Relaxed structures from a DFT study of C at the Σ9 (221)[1-10] symmetric tilt grain boundary in fcc Cu

They can include metastable forms and reference structures, such as a clean host or a free molecule. Learned potentials proposed many of the starting structures, and made any amorphous part.

A periodic cell (CCu160), relaxed in r2SCAN with the first 24 atoms held:
161
Lattice="5.0567 7.5851 0 -5.0567 7.5851 0 0 0 24.3459" pbc="T T T"
Cu 0 0.867 0.545
Cu -2.528 8.452 0.545
Cu 0 8.452 0.545
Cu 2.528 8.452 0.545
Cu -1.264 2.915 1.049
Cu 1.264 2.915 1.049
Cu -1.264 10.5 1.049
Cu 1.264 10.5 1.049
Cu -2.529 5.087 1.557
Cu 0 5.087 1.557
Cu 2.529 5.087 1.557
Cu 0 12.672 1.557
Cu -3.793 8.88 22.789
Cu -1.264 8.88 22.789
Cu 1.264 8.88 22.789
Cu 3.793 8.88 22.789
Cu -2.529 6.708 23.297
Cu 0 6.707 23.297
Cu 2.529 6.708 23.297
Cu 0 14.293 23.297
Cu -1.264 4.66 23.801
Cu 1.264 4.66 23.801
Cu -1.264 12.245 23.801
Cu 1.264 12.245 23.801
Cu -3.79 7.142 2.211
Cu -1.261 7.141 2.212
Cu 1.267 7.14 2.212
Cu 3.795 7.141 2.212
Cu 0.005 1.674 2.856
Cu -2.521 9.258 2.855
Cu 0.008 9.257 2.857
Cu 2.534 9.257 2.857
Cu -1.259 3.807 3.381
Cu 1.271 3.807 3.382
Cu -1.257 11.392 3.38
Cu 1.271 11.393 3.38
Cu -2.521 5.899 3.978
Cu 0.008 5.9 3.983
Cu 2.537 5.901 3.982
Cu 0.008 13.485 3.978
Cu -3.781 7.99 4.609
Cu -1.254 7.989 4.611
Cu 1.275 7.987 4.616
Cu 3.803 7.989 4.613
Cu 0.01 2.533 5.184
Cu -2.516 10.118 5.184
Cu 0.014 10.116 5.183
Cu 2.538 10.116 5.184
Cu -1.254 4.642 5.76
Cu 1.276 4.646 5.765
Cu -1.251 12.227 5.76
Cu 1.276 12.227 5.759
Cu -2.513 6.726 6.383
Cu 0.012 6.729 6.393
Cu 2.545 6.729 6.394
Cu 0.015 14.311 6.383
Cu -3.778 8.831 6.961
Cu -1.247 8.834 6.968
Cu 1.28 8.831 6.98
Cu 3.806 8.834 6.969
Cu 0.013 3.385 7.533
Cu -2.508 10.971 7.532
Cu 0.018 10.966 7.534
Cu 2.543 10.965 7.535
Cu -1.244 5.472 8.171
Cu 1.283 5.476 8.175
Cu -1.245 13.058 8.171
Cu 1.284 13.061 8.164
Cu -2.504 7.555 8.772
Cu 0.019 7.554 8.79
Cu 2.549 7.554 8.792
Cu 0.017 15.141 8.773
Cu -1.247 2.112 9.291
Cu 1.286 2.123 9.26
Cu -1.236 9.699 9.289
Cu 1.286 9.699 9.301
Cu -2.506 4.232 9.924
Cu 0.024 4.235 9.938
Cu 2.552 4.234 9.938
Cu 0.025 11.818 9.923
Cu -3.766 6.247 10.614
Cu -1.245 6.275 10.629
Cu 1.29 6.269 10.627
Cu 3.823 6.275 10.63
Cu 0.014 0.889 11.074
Cu -2.482 8.477 11.072
Cu 0.037 8.457 11.112
Cu 2.552 8.458 11.114
Cu 1.29 2.93 11.59
Cu -1.272 2.953 11.604
Cu -1.201 10.537 11.603
Cu 1.291 10.52 11.617
C -3.763 8.651 12.648
Cu 0.024 6.726 12.725
Cu 2.542 6.726 12.725
Cu -2.505 6.804 12.746
Cu 0.011 14.383 12.747
Cu -1.26 4.695 13.202
Cu 1.282 4.663 13.211
Cu -1.233 12.276 13.203
Cu 1.283 12.294 13.197
Cu 0.004 2.436 13.684
Cu -2.487 10.017 13.683
Cu 0.029 10.09 13.727
Cu 2.541 10.092 13.728
Cu 1.282 8.032 14.402
Cu -3.776 8.009 14.515
Cu -1.202 8.01 14.46
Cu 3.767 8.011 14.459
Cu -2.51 5.891 15.046
Cu 0.022 5.888 15.034
Cu 2.537 5.889 15.033
Cu 0.01 13.477 15.047
Cu 1.28 3.744 15.539
Cu -1.236 3.752 15.533
Cu -1.262 11.335 15.533
Cu 1.279 11.357 15.559
Cu 0.003 1.682 16.205
Cu -2.505 9.267 16.206
Cu 0.02 9.274 16.182
Cu 2.537 9.275 16.181
Cu -3.781 7.159 16.828
Cu -1.253 7.158 16.814
Cu 1.275 7.168 16.797
Cu 3.803 7.16 16.812
Cu -2.512 5.029 17.37
Cu 0.013 5.032 17.361
Cu 2.54 5.033 17.36
Cu 0.007 12.613 17.369
Cu -1.255 2.936 17.961
Cu 1.275 2.938 17.962
Cu -1.25 10.521 17.96
Cu 1.276 10.52 17.959
Cu 0.007 0.845 18.594
Cu -2.518 8.429 18.595
Cu 0.009 8.43 18.58
Cu 2.538 8.43 18.58
Cu -3.783 6.312 19.165
Cu -1.256 6.318 19.162
Cu 1.273 6.318 19.155
Cu 3.801 6.318 19.161
Cu -2.522 4.193 19.735
Cu 0.006 4.196 19.732
Cu 2.537 4.197 19.731
Cu 0.008 11.779 19.735
Cu -1.26 2.105 20.368
Cu 1.269 2.106 20.368
Cu -1.258 9.69 20.367
Cu 1.269 9.687 20.363
Cu 0.005 0.011 20.967
Cu -2.524 7.596 20.968
Cu 0.005 7.596 20.964
Cu 2.533 7.596 20.964
Cu -1.261 5.463 21.49
Cu 1.269 5.463 21.489
Cu -1.259 13.049 21.49
Cu 1.268 13.048 21.494
Cu 0.002 3.348 22.135
Cu -2.526 10.932 22.135
Cu 0.003 10.931 22.135
Cu 2.53 10.931 22.135

A periodic cell (CCu160), relaxed in r2SCAN with the first 24 atoms held:
161
Lattice="5.0567 7.5851 0 -5.0567 7.5851 0 0 0 24.3459" pbc="T T T"
Cu 0 0.867 0.545
Cu -2.528 8.452 0.545
Cu 0 8.452 0.545
Cu 2.528 8.452 0.545
Cu -1.264 2.915 1.049
Cu 1.264 2.915 1.049
Cu -1.264 10.5 1.049
Cu 1.264 10.5 1.049
Cu -2.529 5.087 1.557
Cu 0 5.087 1.557
Cu 2.529 5.087 1.557
Cu 0 12.672 1.557
Cu -3.793 8.88 22.789
Cu -1.264 8.88 22.789
Cu 1.264 8.88 22.789
Cu 3.793 8.88 22.789
Cu -2.529 6.708 23.297
Cu 0 6.707 23.297
Cu 2.529 6.708 23.297
Cu 0 14.293 23.297
Cu -1.264 4.66 23.801
Cu 1.264 4.66 23.801
Cu -1.264 12.245 23.801
Cu 1.264 12.245 23.801
Cu 1.266 7.15 2.215
Cu -3.79 7.151 2.218
Cu -1.263 7.15 2.216
Cu 3.795 7.15 2.215
Cu 0.006 1.693 2.856
Cu -2.524 9.277 2.855
Cu 0.004 9.278 2.856
Cu 2.535 9.279 2.856
Cu -1.258 3.834 3.384
Cu 1.27 3.834 3.381
Cu -1.258 11.418 3.382
Cu 1.27 11.418 3.385
Cu -2.524 5.928 3.99
Cu 0.005 5.928 3.987
Cu 2.535 5.927 3.987
Cu 0.007 13.513 3.99
Cu -3.784 8.032 4.62
Cu -1.26 8.03 4.612
Cu 1.272 8.032 4.609
Cu 3.805 8.031 4.611
Cu 0.012 2.583 5.185
Cu -2.52 10.168 5.185
Cu 0.008 10.165 5.187
Cu 2.541 10.165 5.188
Cu -1.257 4.683 5.779
Cu 1.274 4.683 5.77
Cu -1.251 12.268 5.778
Cu 1.275 12.269 5.784
Cu -2.518 6.787 6.393
Cu 0.005 6.791 6.375
Cu 2.548 6.791 6.375
Cu 0.015 14.373 6.392
Cu -3.778 8.918 6.976
Cu -1.261 8.915 6.965
Cu 1.279 8.907 6.961
Cu 3.819 8.915 6.965
Cu 0.014 3.448 7.582
Cu -2.516 11.033 7.58
Cu 0.017 11.01 7.573
Cu 2.54 11.01 7.574
Cu 1.279 5.558 8.126
Cu -1.25 5.537 8.168
Cu -1.246 13.121 8.167
Cu 1.28 13.121 8.174
Cu -0.01 7.684 8.731
Cu 2.576 7.683 8.729
Cu 0.033 0.074 8.761
Cu -2.524 7.659 8.762
Cu -1.229 2.18 9.348
Cu 1.281 2.179 9.344
Cu -1.264 9.767 9.346
Cu 1.283 9.72 9.353
Cu -2.508 4.291 9.953
Cu 0.019 4.363 10.014
Cu 2.551 4.362 10.007
Cu 0.023 11.876 9.953
Cu 1.289 6.536 10.422
Cu -1.289 6.425 10.52
Cu 3.865 6.423 10.52
Cu -3.769 6.363 10.564
Cu 0.044 0.917 11.205
Cu -2.522 8.504 11.202
Cu 0.003 8.495 11.251
Cu 2.575 8.494 11.254
Cu -1.26 2.963 11.638
Cu 1.29 2.982 11.645
C 1.286 5.005 11.569
Cu -1.221 10.547 11.638
Cu 1.289 10.556 11.622
Cu 0.033 6.473 12.61
Cu 2.541 6.47 12.61
Cu -2.5 6.607 12.678
Cu 0.014 14.189 12.677
Cu -1.286 4.562 13.349
Cu 1.289 12.19 13.291
Cu 1.29 4.513 13.444
Cu -1.193 12.144 13.351
Cu 0.008 2.369 13.739
Cu -2.488 9.953 13.741
Cu 0.035 9.977 13.716
Cu 2.541 9.98 13.716
Cu -1.211 7.902 14.32
Cu 1.285 7.9 14.304
Cu 3.781 7.901 14.317
Cu -3.773 7.921 14.371
Cu 0.014 5.843 15.071
Cu 2.554 5.843 15.071
Cu -2.512 5.854 15.061
Cu 0.022 13.439 15.06
Cu -1.245 3.678 15.602
Cu -1.252 11.262 15.604
Cu 1.28 11.278 15.579
Cu 1.281 3.664 15.65
Cu 0.022 9.171 16.133
Cu 2.54 9.171 16.131
Cu 0.006 1.575 16.154
Cu -2.503 9.16 16.154
Cu -3.778 7.107 16.811
Cu -1.248 7.111 16.806
Cu 1.279 7.114 16.801
Cu 3.806 7.111 16.805
Cu -2.514 4.984 17.38
Cu 0.011 4.986 17.392
Cu 2.542 4.986 17.393
Cu 0.011 12.57 17.379
Cu 1.276 10.456 17.942
Cu -1.253 2.868 17.953
Cu 1.276 2.859 17.973
Cu -1.253 10.453 17.954
Cu 0.01 0.793 18.584
Cu -2.518 8.378 18.583
Cu 0.01 8.385 18.574
Cu 2.539 8.385 18.574
Cu -3.783 6.278 19.166
Cu -1.254 6.283 19.166
Cu 1.273 6.285 19.165
Cu 3.801 6.283 19.166
Cu -2.52 4.155 19.73
Cu 0.008 4.158 19.734
Cu 2.536 4.157 19.734
Cu 0.009 11.74 19.73
Cu -1.257 2.075 20.363
Cu 1.27 2.071 20.373
Cu -1.259 9.659 20.363
Cu 1.271 9.659 20.358
Cu -2.522 7.573 20.966
Cu 0.006 7.577 20.965
Cu 2.534 7.576 20.965
Cu 0.005 15.158 20.967
Cu -1.26 5.445 21.489
Cu 1.269 5.448 21.491
Cu -1.26 13.03 21.489
Cu 1.269 13.029 21.491
Cu 0.001 3.338 22.134
Cu -2.526 10.924 22.133
Cu 0.002 10.921 22.131
Cu 2.53 10.92 22.132

A periodic cell (CCu160), relaxed in r2SCAN with the first 24 atoms held:
161
Lattice="5.0567 7.5851 0 -5.0567 7.5851 0 0 0 24.3459" pbc="T T T"
Cu 0 0.867 0.545
Cu -2.528 8.452 0.545
Cu 0 8.452 0.545
Cu 2.528 8.452 0.545
Cu -1.264 2.915 1.049
Cu 1.264 2.915 1.049
Cu -1.264 10.5 1.049
Cu 1.264 10.5 1.049
Cu -2.529 5.087 1.557
Cu 0 5.087 1.557
Cu 2.529 5.087 1.557
Cu 0 12.672 1.557
Cu -3.793 8.88 22.789
Cu -1.264 8.88 22.789
Cu 1.264 8.88 22.789
Cu 3.793 8.88 22.789
Cu -2.529 6.708 23.297
Cu 0 6.707 23.297
Cu 2.529 6.708 23.297
Cu 0 14.293 23.297
Cu -1.264 4.66 23.801
Cu 1.264 4.66 23.801
Cu -1.264 12.245 23.801
Cu 1.264 12.245 23.801
Cu -3.791 7.133 2.209
Cu -1.262 7.136 2.208
Cu 1.268 7.135 2.208
Cu 3.798 7.134 2.208
Cu 0.008 1.662 2.85
Cu -2.521 9.246 2.851
Cu 2.537 9.246 2.851
Cu 0.007 9.252 2.855
Cu -1.255 3.794 3.373
Cu 1.271 3.793 3.373
Cu -1.26 11.381 3.381
Cu 1.275 11.381 3.381
Cu -2.52 5.883 3.977
Cu 0.01 5.884 3.972
Cu 2.54 5.884 3.975
Cu 0.01 13.466 3.987
Cu -3.781 7.97 4.605
Cu -1.253 7.973 4.607
Cu 1.28 7.974 4.607
Cu 3.809 7.971 4.604
Cu 0.016 2.504 5.175
Cu -2.515 10.094 5.173
Cu 0.015 10.102 5.183
Cu 2.548 10.095 5.175
Cu -1.251 4.611 5.747
Cu 1.287 4.61 5.745
Cu -1.246 12.199 5.773
Cu 1.281 12.199 5.773
Cu -2.52 6.702 6.379
Cu 0.019 6.707 6.354
Cu 2.561 6.703 6.377
Cu 0.021 14.285 6.389
Cu -3.77 8.798 6.968
Cu -1.252 8.819 6.958
Cu 1.296 8.819 6.957
Cu 3.813 8.798 6.968
Cu 0.023 3.313 7.521
Cu -2.501 10.921 7.533
Cu 2.548 10.924 7.535
Cu 0.024 10.926 7.551
Cu -1.287 5.415 8.126
Cu 1.343 5.412 8.121
Cu -1.224 13.01 8.183
Cu 1.277 13.012 8.184
Cu 0.028 7.624 8.737
Cu -2.517 7.522 8.786
Cu 2.573 7.52 8.785
Cu 0.027 15.096 8.781
Cu -1.252 2.049 9.303
Cu 1.309 2.048 9.303
Cu -1.241 9.683 9.312
Cu 1.296 9.683 9.31
C 0.033 5.853 9.464
Cu 0.031 4.036 9.982
Cu -2.524 4.175 9.967
Cu 2.585 4.175 9.966
Cu 0.032 11.784 9.976
Cu -3.777 6.252 10.656
Cu 3.84 6.25 10.654
Cu -1.299 6.219 10.776
Cu 1.364 6.221 10.776
Cu 0.035 0.854 11.098
Cu -2.488 8.425 11.116
Cu 0.034 8.443 11.124
Cu 2.559 8.423 11.114
Cu -1.25 2.855 11.675
Cu 1.317 2.856 11.674
Cu -1.227 10.466 11.654
Cu 1.296 10.465 11.654
Cu -2.533 6.764 12.78
Cu 0.026 6.773 12.799
Cu 2.586 6.763 12.781
Cu 0.025 14.347 12.753
Cu -1.247 4.691 13.207
Cu 1.295 4.69 13.207
Cu -1.236 12.266 13.203
Cu 1.285 12.267 13.201
Cu 0.028 2.531 13.769
Cu -2.497 10.106 13.771
Cu 0.028 10.095 13.759
Cu 2.552 10.108 13.77
Cu -3.776 8.062 14.438
Cu -1.246 8.053 14.441
Cu 1.296 8.053 14.439
Cu 3.825 8.063 14.438
Cu 0.021 13.506 15.036
Cu -2.512 5.919 15.053
Cu 0.021 5.914 15.06
Cu 2.554 5.918 15.055
Cu -1.244 3.795 15.574
Cu 1.287 3.796 15.576
Cu -1.241 11.378 15.57
Cu 1.283 11.379 15.568
Cu 0.02 1.711 16.202
Cu -2.508 9.291 16.196
Cu 0.021 9.288 16.194
Cu 2.548 9.291 16.196
Cu -3.779 7.188 16.811
Cu -1.249 7.186 16.816
Cu 1.281 7.186 16.816
Cu 3.812 7.188 16.81
Cu -2.514 5.059 17.381
Cu 0.016 5.059 17.386
Cu 2.545 5.058 17.382
Cu 0.016 12.646 17.374
Cu -1.251 2.957 17.969
Cu 1.281 2.956 17.97
Cu -1.248 10.54 17.966
Cu 1.278 10.541 17.965
Cu 0.012 0.863 18.589
Cu -2.517 8.447 18.587
Cu 0.012 8.448 18.589
Cu 2.541 8.447 18.587
Cu -3.781 6.337 19.164
Cu -1.253 6.338 19.168
Cu 1.275 6.338 19.169
Cu 3.803 6.337 19.164
Cu -2.519 4.21 19.739
Cu 0.01 4.209 19.741
Cu 2.539 4.209 19.74
Cu 0.01 11.796 19.737
Cu -1.258 2.116 20.368
Cu 1.271 2.116 20.368
Cu -1.258 9.701 20.366
Cu 1.272 9.702 20.366
Cu 0.006 0.022 20.967
Cu -2.523 7.607 20.968
Cu 0.006 7.608 20.969
Cu 2.534 7.608 20.968
Cu -1.259 5.471 21.493
Cu 1.27 5.47 21.494
Cu -1.26 13.057 21.493
Cu 1.27 13.057 21.492
Cu 0.002 3.35 22.138
Cu -2.526 10.935 22.138
Cu 0.002 10.936 22.134
Cu 2.531 10.935 22.138

A periodic cell (CCu160), relaxed in r2SCAN with the first 24 atoms held:
161
Lattice="5.0567 7.5851 0 -5.0567 7.5851 0 0 0 24.3459" pbc="T T T"
Cu 0 0.867 0.545
Cu -2.528 8.452 0.545
Cu 0 8.452 0.545
Cu 2.528 8.452 0.545
Cu -1.264 2.915 1.049
Cu 1.264 2.915 1.049
Cu -1.264 10.5 1.049
Cu 1.264 10.5 1.049
Cu -2.529 5.087 1.557
Cu 0 5.087 1.557
Cu 2.529 5.087 1.557
Cu 0 12.672 1.557
Cu -3.793 8.88 22.789
Cu -1.264 8.88 22.789
Cu 1.264 8.88 22.789
Cu 3.793 8.88 22.789
Cu -2.529 6.708 23.297
Cu 0 6.707 23.297
Cu 2.529 6.708 23.297
Cu 0 14.293 23.297
Cu -1.264 4.66 23.801
Cu 1.264 4.66 23.801
Cu -1.264 12.245 23.801
Cu 1.264 12.245 23.801
Cu -3.808 7.134 2.207
Cu -1.279 7.137 2.213
Cu 1.249 7.138 2.21
Cu 3.776 7.138 2.209
Cu -2.555 9.246 2.848
Cu -0.025 1.664 2.852
Cu -0.026 9.25 2.856
Cu 2.505 9.252 2.857
Cu -1.299 3.796 3.383
Cu 1.23 3.793 3.378
Cu -1.299 11.377 3.379
Cu 1.229 11.379 3.386
Cu -2.572 5.886 3.977
Cu -0.043 5.889 3.977
Cu 2.483 5.889 3.975
Cu -0.045 13.47 3.975
Cu -3.847 7.971 4.603
Cu -1.315 7.978 4.615
Cu 1.214 7.981 4.61
Cu 3.74 7.977 4.611
Cu -0.062 2.505 5.182
Cu -2.587 10.077 5.171
Cu -0.063 10.089 5.193
Cu 2.469 10.096 5.196
Cu 1.192 4.615 5.744
Cu -1.339 12.2 5.749
Cu -1.338 4.626 5.759
Cu 1.187 12.206 5.762
Cu -2.611 6.718 6.375
Cu -0.079 6.722 6.382
Cu 2.446 6.717 6.377
Cu -0.082 14.297 6.378
Cu -3.886 8.79 6.975
Cu -1.34 8.787 7.024
Cu 1.189 8.804 6.997
Cu 3.707 8.8 6.99
Cu -0.114 3.34 7.518
Cu -2.626 10.876 7.482
Cu -0.117 10.911 7.537
Cu 2.42 10.944 7.542
Cu 1.151 5.438 8.101
Cu -1.386 5.485 8.138
Cu -1.372 13.039 8.118
Cu 1.155 13.053 8.141
Cu -2.654 7.55 8.813
Cu -0.051 7.538 8.828
Cu 2.462 7.507 8.82
Cu 4.947 7.52 8.823
Cu 1.066 2.054 9.31
Cu 1.117 9.69 9.323
Cu 3.605 9.656 9.32
Cu -1.41 9.599 9.45
Cu 2.381 4.108 9.716
Cu -0.202 4.198 9.839
Cu -0.125 11.777 9.834
Cu -2.672 4.24 9.91
Cu 1.344 5.974 10.645
Cu 3.786 6.138 10.622
Cu -3.829 6.24 10.613
Cu -1.298 6.333 10.596
C 0.283 7.578 10.792
Cu -0.445 0.843 11.197
Cu 2.046 8.431 11.212
Cu -3.023 8.509 11.276
Cu -1.555 2.945 11.606
Cu 0.958 3.07 11.569
Cu 0.983 10.635 11.629
Cu -1.616 10.923 11.603
Cu -0.7 8.779 11.925
Cu 0.284 6.74 12.685
Cu -2.299 6.755 12.742
Cu 2.832 6.762 12.731
Cu 0.269 14.363 12.736
Cu -0.962 4.66 13.162
Cu 1.587 4.677 13.197
Cu 1.57 12.273 13.229
Cu -0.934 12.314 13.31
Cu 0.113 2.476 13.73
Cu -2.393 10.039 13.688
Cu 0.132 10.142 13.84
Cu 2.634 10.082 13.773
Cu -3.61 8.039 14.435
Cu -1.069 8.034 14.42
Cu 1.438 8.034 14.417
Cu 3.966 8.041 14.43
Cu -2.329 5.914 15.043
Cu 0.186 5.908 15.001
Cu 2.703 5.923 15.045
Cu 0.201 13.526 15.073
Cu -1.123 3.781 15.544
Cu 1.408 3.768 15.53
Cu -1.141 11.382 15.599
Cu 1.404 11.387 15.59
Cu 0.141 1.696 16.179
Cu -2.379 9.282 16.178
Cu 0.142 9.284 16.205
Cu 2.663 9.281 16.187
Cu -3.648 7.189 16.819
Cu -1.125 7.182 16.803
Cu 1.391 7.179 16.802
Cu 3.923 7.186 16.815
Cu 0.114 5.05 17.347
Cu -2.411 5.058 17.375
Cu 2.631 5.057 17.374
Cu 0.112 12.646 17.391
Cu 1.369 2.949 17.949
Cu -1.16 2.95 17.952
Cu -1.161 10.536 17.97
Cu 1.37 10.538 17.971
Cu 0.095 0.862 18.584
Cu -2.43 8.447 18.587
Cu 0.095 8.442 18.588
Cu 2.62 8.443 18.584
Cu -3.708 6.337 19.168
Cu -1.18 6.333 19.159
Cu 1.342 6.332 19.159
Cu 3.872 6.334 19.167
Cu -2.458 4.209 19.735
Cu 0.069 4.207 19.723
Cu 2.595 4.207 19.731
Cu 0.069 11.793 19.742
Cu -1.209 2.115 20.362
Cu 1.321 2.116 20.362
Cu -1.207 9.7 20.368
Cu 1.32 9.698 20.368
Cu -5.012 7.607 20.967
Cu -2.482 7.607 20.966
Cu 0.045 7.606 20.967
Cu 2.573 7.605 20.965
Cu -1.228 5.471 21.489
Cu 1.298 5.469 21.488
Cu -1.231 13.054 21.492
Cu 1.3 13.056 21.492
Cu 0.02 3.352 22.131
Cu -2.509 10.936 22.133
Cu 0.02 10.936 22.137
Cu 2.549 10.936 22.134

A periodic cell (CCu160), relaxed in r2SCAN with the first 24 atoms held:
161
Lattice="5.0567 7.5851 0 -5.0567 7.5851 0 0 0 24.3459" pbc="T T T"
Cu 0 0.867 0.545
Cu -2.528 8.452 0.545
Cu 0 8.452 0.545
Cu 2.528 8.452 0.545
Cu -1.264 2.915 1.049
Cu 1.264 2.915 1.049
Cu -1.264 10.5 1.049
Cu 1.264 10.5 1.049
Cu -2.529 5.087 1.557
Cu 0 5.087 1.557
Cu 2.529 5.087 1.557
Cu 0 12.672 1.557
Cu -3.793 8.88 22.789
Cu -1.264 8.88 22.789
Cu 1.264 8.88 22.789
Cu 3.793 8.88 22.789
Cu -2.529 6.708 23.297
Cu 0 6.707 23.297
Cu 2.529 6.708 23.297
Cu 0 14.293 23.297
Cu -1.264 4.66 23.801
Cu 1.264 4.66 23.801
Cu -1.264 12.245 23.801
Cu 1.264 12.245 23.801
Cu -3.789 7.144 2.212
Cu -1.262 7.14 2.208
Cu 1.268 7.138 2.21
Cu 3.797 7.141 2.21
Cu 0.006 1.674 2.856
Cu -2.52 9.259 2.856
Cu 0.01 9.256 2.853
Cu 2.533 9.256 2.853
Cu -1.257 3.804 3.38
Cu 1.27 3.809 3.386
Cu -1.258 11.39 3.38
Cu 1.271 11.392 3.379
Cu -2.52 5.9 3.975
Cu 0.006 5.901 3.981
Cu 2.539 5.901 3.982
Cu 0.009 13.484 3.975
Cu -3.781 7.994 4.612
Cu -1.251 7.992 4.608
Cu 1.276 7.989 4.614
Cu 3.803 7.992 4.611
Cu 0.012 2.531 5.191
Cu -2.515 10.117 5.191
Cu 0.013 10.116 5.178
Cu 2.541 10.114 5.179
Cu -1.247 4.64 5.756
Cu 1.278 4.646 5.768
Cu -1.251 12.226 5.758
Cu 1.279 12.227 5.755
Cu -2.505 6.732 6.374
Cu 0.02 6.733 6.39
Cu 2.544 6.733 6.391
Cu 0.014 14.318 6.378
Cu -3.776 8.842 6.97
Cu -1.239 8.832 6.978
Cu 1.282 8.835 6.971
Cu 3.805 8.832 6.98
Cu 0.018 3.381 7.546
Cu -2.509 10.965 7.546
Cu 0.013 10.957 7.527
Cu 2.551 10.957 7.526
Cu -1.235 5.482 8.149
Cu 1.287 13.045 8.139
Cu 1.287 5.481 8.165
Cu -1.249 13.069 8.151
Cu -2.467 7.545 8.777
Cu 0.034 7.562 8.796
Cu 2.541 7.564 8.797
Cu -0.014 15.132 8.784
Cu -1.252 2.114 9.328
Cu 1.288 2.16 9.339
Cu -1.227 9.696 9.328
Cu 1.289 9.693 9.301
Cu -2.487 4.225 9.881
Cu 0.026 4.267 9.922
Cu 2.559 4.266 9.921
Cu 0.014 11.81 9.881
C -3.764 7.973 10.157
Cu -1.218 6.284 10.637
Cu 1.291 6.309 10.628
Cu 3.797 6.286 10.639
Cu -3.767 6.132 10.719
Cu 0.058 8.503 11.168
Cu 2.539 8.505 11.169
Cu -0.052 0.96 11.407
Cu -2.405 8.542 11.395
Cu -1.265 3.032 11.619
Cu 1.298 3.043 11.636
Cu -1.197 10.615 11.617
Cu 1.297 10.594 11.589
Cu 0.014 6.72 12.73
Cu 2.545 6.719 12.729
Cu -2.498 6.633 12.775
Cu 0.002 14.214 12.773
Cu -1.226 4.657 13.298
Cu 1.279 4.691 13.286
Cu -1.273 12.24 13.294
Cu 1.281 12.214 13.278
Cu 0.02 2.482 13.713
Cu 0.025 10.045 13.708
Cu 2.549 10.046 13.708
Cu -2.502 10.065 13.714
Cu -3.776 8.012 14.385
Cu -1.258 8.015 14.392
Cu 1.282 8.008 14.412
Cu 3.821 8.016 14.389
Cu -2.519 5.891 15.081
Cu 0.013 5.912 15.069
Cu 2.547 5.912 15.068
Cu 0.021 13.475 15.08
Cu -1.251 3.749 15.58
Cu 1.28 3.755 15.571
Cu -1.246 11.333 15.578
Cu 1.279 11.323 15.575
Cu 0.017 1.667 16.166
Cu 0.01 9.245 16.169
Cu 2.548 9.245 16.168
Cu -2.517 9.252 16.167
Cu -3.781 7.172 16.813
Cu -1.255 7.168 16.814
Cu 1.276 7.167 16.822
Cu 3.807 7.169 16.813
Cu -2.52 5.031 17.386
Cu 0.011 5.034 17.381
Cu 2.541 5.035 17.38
Cu 0.013 12.617 17.386
Cu -1.253 2.924 17.957
Cu 1.275 2.927 17.955
Cu -1.254 10.51 17.957
Cu 1.275 10.505 17.954
Cu 0.009 0.845 18.584
Cu -2.52 8.43 18.585
Cu 0.008 8.428 18.587
Cu 2.538 8.428 18.587
Cu -3.786 6.322 19.167
Cu -1.256 6.32 19.166
Cu 1.273 6.318 19.168
Cu 3.8 6.321 19.166
Cu -2.521 4.19 19.734
Cu 0.007 4.191 19.734
Cu 2.535 4.192 19.734
Cu 0.008 11.776 19.734
Cu -1.259 2.104 20.365
Cu 1.269 2.103 20.363
Cu -1.259 9.689 20.365
Cu 1.269 9.688 20.366
Cu 0.004 0.014 20.967
Cu -2.524 7.598 20.967
Cu 0.005 7.597 20.968
Cu 2.532 7.598 20.969
Cu -1.261 5.462 21.491
Cu 1.268 5.462 21.492
Cu -1.261 13.047 21.49
Cu 1.268 13.048 21.49
Cu 0.002 3.346 22.134
Cu -2.527 10.931 22.135
Cu 0.002 10.931 22.137
Cu 2.53 10.931 22.136
